Relaxed surfaces of BaSnO3 (Pm-3m)

Miller indices refer to the conventional cell with roughly a = 4.1 Å. A slab's termination, or an adsorbate's site, needn't be the most stable one. Unless it was free, the lattice is the bulk crystal's, which may come from another functional.

A (100) slab (4 Ba, 12 O and 4 Sn atoms), relaxed in r2SCAN+rVV10 with the first 10 atoms held:
20
Lattice="4.1208 0 0 0 4.1208 0 0 0 30.2229" pbc="T T F"
Ba 0 0 12.021
O 2.06 2.06 12.021
O 2.06 0 14.081
O 0 2.06 14.081
Sn 2.06 2.06 14.081
Ba 0 0 16.142
O 2.06 2.06 16.142
O 2.06 0 18.202
O 0 2.06 18.202
Sn 2.06 2.06 18.202
O 2.06 2.06 7.903
Ba 0 0 8.03
Sn 2.06 2.06 9.94
O 2.06 0 9.965
O 0 2.06 9.965
Ba 0 0 20.305
O 2.06 2.06 20.262
O 2.06 0 22.296
O 0 2.06 22.296
Sn 2.06 2.06 22.281

A (211) slab (7 Ba, 21 O and 7 Sn atoms), relaxed in r2SCAN+rVV10:
35
Lattice="5.8277 0 0 0 7.1375 0 0 0 27.5763" pbc="T T F"
O 5.753 7.134 7.458
Ba 5.757 2.275 8.628
O 2.817 2.187 8.908
Sn 5.745 5.9 8.873
O 1.372 4.778 9.537
O 4.297 4.768 9.532
O 5.744 0.089 10.392
Sn 2.831 3.526 10.353
Ba 2.831 0.068 10.451
O 1.349 2.418 11.321
O 4.309 2.416 11.316
Sn 5.743 1.219 12.119
Ba 5.745 4.719 12.138
O 2.832 4.766 12.06
O 1.375 7.134 12.934
O 4.285 7.134 12.933
Ba 2.829 2.379 13.788
O 5.739 2.379 13.788
Sn 2.83 5.948 13.788
O 1.375 4.762 14.643
O 4.285 4.761 14.643
Ba 5.745 0.039 15.438
Sn 5.743 3.539 15.458
O 2.832 7.13 15.517
O 1.349 2.34 16.255
O 4.309 2.343 16.261
Ba 2.831 4.69 17.125
Sn 2.831 1.233 17.224
O 5.744 4.669 17.185
O 1.372 7.117 18.039
O 4.297 7.128 18.044
O 2.817 2.571 18.668
Sn 5.745 5.996 18.704
Ba 5.757 2.484 18.948
O 5.753 4.762 20.119

A (210) slab (12 Ba, 36 O and 12 Sn atoms), relaxed in r2SCAN+rVV10:
60
Lattice="8.2417 0 0 0 9.2145 0 0 0 26.8574" pbc="T T F"
O 1.972 4.543 8.015
Ba 8.218 9 8.081
O 7.953 2.656 8.319
O 4.259 2.984 8.571
Sn 2.17 2.863 8.87
O 6.38 7.263 8.915
O 1.88 7.444 8.86
Sn 6.131 2.638 8.996
Ba 3.998 5.862 9.287
O 1.93 1.026 9.489
Ba 0.099 5.572 9.683
O 6.231 0.886 9.832
O 6.242 3.847 10.554
Sn 2.088 8.318 10.626
Sn 6.166 8.222 10.669
O 4.118 8.278 10.738
O 0.019 8.401 10.749
O 2.066 3.561 10.758
O 2.069 6.431 11.551
Ba 0.03 1.813 11.659
Ba 4.129 1.793 11.676
O 6.215 6.479 11.741
O 2.104 0.121 12.419
O 0.014 4.58 12.498
Sn 2.091 4.629 12.508
O 4.145 4.565 12.544
Sn 6.19 4.619 12.487
O 6.163 9.205 12.515
O 6.196 2.733 13.32
Ba 0.013 7.384 13.429
Ba 4.134 7.36 13.428
O 2.076 2.796 13.538
Sn 6.211 0.899 14.349
O 0.024 0.963 14.313
O 2.043 5.538 14.342
Sn 2.069 0.91 14.371
O 4.135 0.949 14.36
O 6.225 5.408 14.438
O 2.095 8.264 15.117
Ba 0.008 3.736 15.181
Ba 4.15 3.716 15.199
O 6.19 8.312 15.306
O 6.186 1.968 16.1
O 4.14 6.342 16.109
O 8.238 6.465 16.12
Sn 6.209 6.425 16.231
Sn 2.045 6.521 16.188
O 2.121 1.682 16.304
O 2.11 4.642 17.025
Ba 4.219 9.171 17.175
O 6.051 4.503 17.369
Ba 8.119 8.881 17.571
Sn 2.01 2.89 17.861
O 2.259 7.48 17.942
Sn 6.291 2.666 17.988
O 6 7.3 17.998
O 0.138 2.544 18.286
O 3.832 2.873 18.539
O 6.093 0.986 18.842
Ba 4.097 5.743 18.777

A (110) slab (10 Ba, 30 O and 10 Sn atoms), relaxed in r2SCAN+rVV10:
50
Lattice="5.8277 0 0 0 8.2417 0 0 0 30.3694" pbc="T T F"
O 1.249 2.06 8.17
O 4.579 6.181 8.17
Ba 0 0 9.188
Ba 0 4.121 9.188
O 2.914 0 9.412
Sn 2.725 2.06 9.428
O 2.914 4.121 9.412
Sn 3.103 6.181 9.428
O 4.481 2.06 10.558
O 1.347 6.181 10.558
O 1.584 2.06 11.061
O 4.244 6.181 11.061
O 0 0 12.242
O 0 4.121 12.242
Ba 2.914 0 12.296
Sn 5.806 2.06 12.253
Ba 2.914 4.121 12.296
Sn 0.022 6.181 12.253
O 4.301 2.06 13.664
O 1.527 6.181 13.664
O 1.371 2.06 13.791
O 4.457 6.181 13.791
Ba 0 0 15.185
O 2.914 0 15.185
Sn 2.866 2.06 15.185
Ba 0 4.121 15.185
O 2.914 4.121 15.185
Sn 2.962 6.181 15.185
O 1.371 2.06 16.579
O 4.457 6.181 16.579
O 4.301 2.06 16.705
O 1.527 6.181 16.705
O 0 0 18.127
Ba 2.914 0 18.073
Sn 5.806 2.06 18.116
O 0 4.121 18.127
Ba 2.914 4.121 18.073
Sn 0.022 6.181 18.116
O 1.584 2.06 19.308
O 4.244 6.181 19.308
O 4.481 2.06 19.811
O 1.347 6.181 19.811
Sn 2.725 2.06 20.941
Sn 3.103 6.181 20.941
O 2.914 0 20.958
O 2.914 4.121 20.958
Ba 0 0 21.182
Ba 0 4.121 21.182
O 1.249 2.06 22.199
O 4.579 6.181 22.199

A (100) slab (8 Ba, 24 O and 8 Sn atoms), relaxed in r2SCAN+rVV10:
40
Lattice="4.1208 0 0 0 8.2417 0 0 0 32.2834" pbc="T T F"
O 2.06 6.438 7.928
Ba 0 7.904 7.984
O 0 1.974 9.723
O 2.06 0.118 9.836
Sn 2.06 6.073 9.871
Sn 2.06 2.1 10.062
O 2.06 4.069 10.145
O 0 6.273 10.069
Ba 0 4.174 12.028
O 2.06 6.232 11.983
Ba 0 8.204 12.002
O 2.06 2.015 12.062
O 2.06 0.003 14.101
O 0 2.076 14.099
Sn 2.06 2.064 14.108
O 2.06 4.131 14.069
O 0 6.183 14.061
Sn 2.06 6.191 14.06
Ba 0 0.007 16.141
Ba 0 4.128 16.142
O 2.06 6.187 16.124
O 2.06 2.066 16.159
O 2.06 0.01 18.215
O 0 2.062 18.222
Sn 2.06 2.071 18.223
O 2.06 4.124 18.183
O 0 6.197 18.184
Sn 2.06 6.185 18.175
O 2.06 6.136 20.221
Ba 0 0.053 20.255
O 2.06 2.111 20.3
Ba 0 4.083 20.282
O 2.06 8.189 22.139
O 0 2.152 22.215
Sn 2.06 6.221 22.221
Sn 2.06 1.952 22.412
O 2.06 4.239 22.448
O 0 6.095 22.561
Ba 0 3.783 24.299
O 2.06 2.317 24.355

A (100) slab (6 Ba, 18 O and 6 Sn atoms), relaxed in r2SCAN+rVV10 with the first 10 atoms held:
30
Lattice="4.1208 0 0 0 4.1208 0 0 0 38.4646" pbc="T T F"
Ba 0 0 16.142
O 2.06 2.06 16.142
O 2.06 0 18.202
O 0 2.06 18.202
Sn 2.06 2.06 18.202
Ba 0 0 20.263
O 2.06 2.06 20.263
O 2.06 0 22.323
O 0 2.06 22.323
Sn 2.06 2.06 22.323
O 2.06 2.06 7.909
Ba 0 0 8.04
Sn 2.06 2.06 9.944
O 2.06 0 9.975
O 0 2.06 9.975
Ba 0 0 12.043
O 2.06 2.06 12.021
O 2.06 0 14.085
O 0 2.06 14.085
Sn 2.06 2.06 14.081
Ba 0 0 24.385
O 2.06 2.06 24.38
O 2.06 0 26.442
O 0 2.06 26.442
Sn 2.06 2.06 26.435
Ba 0 0 28.542
O 2.06 2.06 28.497
O 2.06 0 30.532
O 0 2.06 30.532
Sn 2.06 2.06 30.516
